Relaxed point defects in Ag3Ga4O8 (R-3m)

Each is one defect in a periodic cell, named by the atoms that it adds and removes. Nearby atoms may have rearranged, and its site needn't be the most stable one. Unless it was free, the lattice is the bulk crystal's, which may come from another functional.

One Ag vacancy (Ag17Ga24O48), relaxed in r2SCAN:
89
Lattice="-2.966 -8.562 6.1438 -8.8979 1.7124 6.1438 -2.966 -11.9868 -6.1438" pbc="T T T"
Ga -4.449 -11.131 -3.072
Ga -2.957 -8.57 -3.074
Ga -7.447 -11.106 -3.017
O -5.914 -10.266 -2.15
O -5.936 -15.38 -2.036
O -7.396 -12.862 -2.025
O -4.49 -12.859 -2.027
O -2.949 -10.249 -2.041
O -4.418 -7.723 -2.041
Ag -5.932 -15.412 0
Ag -10.353 -12.835 0.008
Ag -7.442 -12.836 0.007
Ag -4.466 -12.833 0.008
Ag -7.443 -7.714 -0.008
Ag -4.467 -7.714 -0.008
Ag -1.465 -2.56 0.008
O -7.374 -17.964 2.027
O -5.928 -15.443 2.036
O -10.36 -12.835 2.037
O -7.434 -12.833 2.037
O -4.416 -12.822 2.044
O -10.4 -7.687 2.025
O -7.397 -7.687 2.024
O -4.489 -7.69 2.026
O -5.935 -5.171 2.027
O -4.42 -2.558 2.037
O -1.514 -2.551 2.041
O -2.983 -0.025 2.041
O -8.893 -15.407 2.145
O -8.898 -10.313 2.063
O -5.914 -10.282 2.149
O -8.898 -5.133 2.15
O -2.971 -5.133 2.141
O -11.881 -10.283 2.15
Ga -8.899 -11.955 3.039
Ga -10.349 -9.442 3.017
Ga -7.448 -9.442 3.016
Ga -11.863 -17.156 3.105
Ga -8.894 -17.122 3.059
Ga -10.381 -14.555 3.072
Ga -7.415 -14.55 3.071
Ga -11.867 -11.988 3.085
Ga -5.929 -11.986 3.085
Ga -4.449 -9.418 3.072
Ga -5.941 -6.861 3.067
Ga -2.969 -6.85 3.059
Ga -8.898 -6.85 3.074
Ga -10.378 -4.278 3.073
Ga -7.415 -4.281 3.072
Ga -4.451 -4.284 3.071
Ga -5.932 -1.712 3.07
Ga -2.975 -1.704 3.074
O -11.869 -13.704 3.999
O -5.927 -13.703 4.002
O -2.984 -8.554 3.995
O -8.898 -8.541 4.005
O -5.932 -3.429 3.994
O -11.863 -18.798 4.081
O -13.327 -16.278 4.107
O -10.402 -16.275 4.107
O -8.897 -13.655 4.102
O -10.375 -11.161 4.124
O -7.421 -11.161 4.124
O -4.409 -11.146 4.118
O -5.95 -8.538 4.102
O -10.409 -6.004 4.107
O -7.384 -6.005 4.105
O -4.481 -6.014 4.1
O -8.895 -3.391 4.117
O -7.433 -0.875 4.12
Ag -13.32 -16.275 6.137
Ag -8.905 -13.695 6.134
Ag -10.4 -11.144 6.148
Ag -7.398 -11.144 6.147
Ag -11.832 -8.561 6.144
Ag -5.963 -8.563 6.143
Ag -10.398 -5.98 6.14
Ag -7.396 -5.98 6.139
Ag -4.432 -6.004 6.136
Ag -8.891 -3.429 6.153
O -10.412 -11.119 8.183
O -11.846 -8.586 8.186
O -10.375 -5.963 8.164
O -7.421 -5.962 8.163
O -8.898 -3.469 8.185
O -8.898 -8.583 8.282
Ga -11.855 -10.263 9.22
Ga -10.381 -2.574 9.216
Ga -10.348 -7.681 9.272
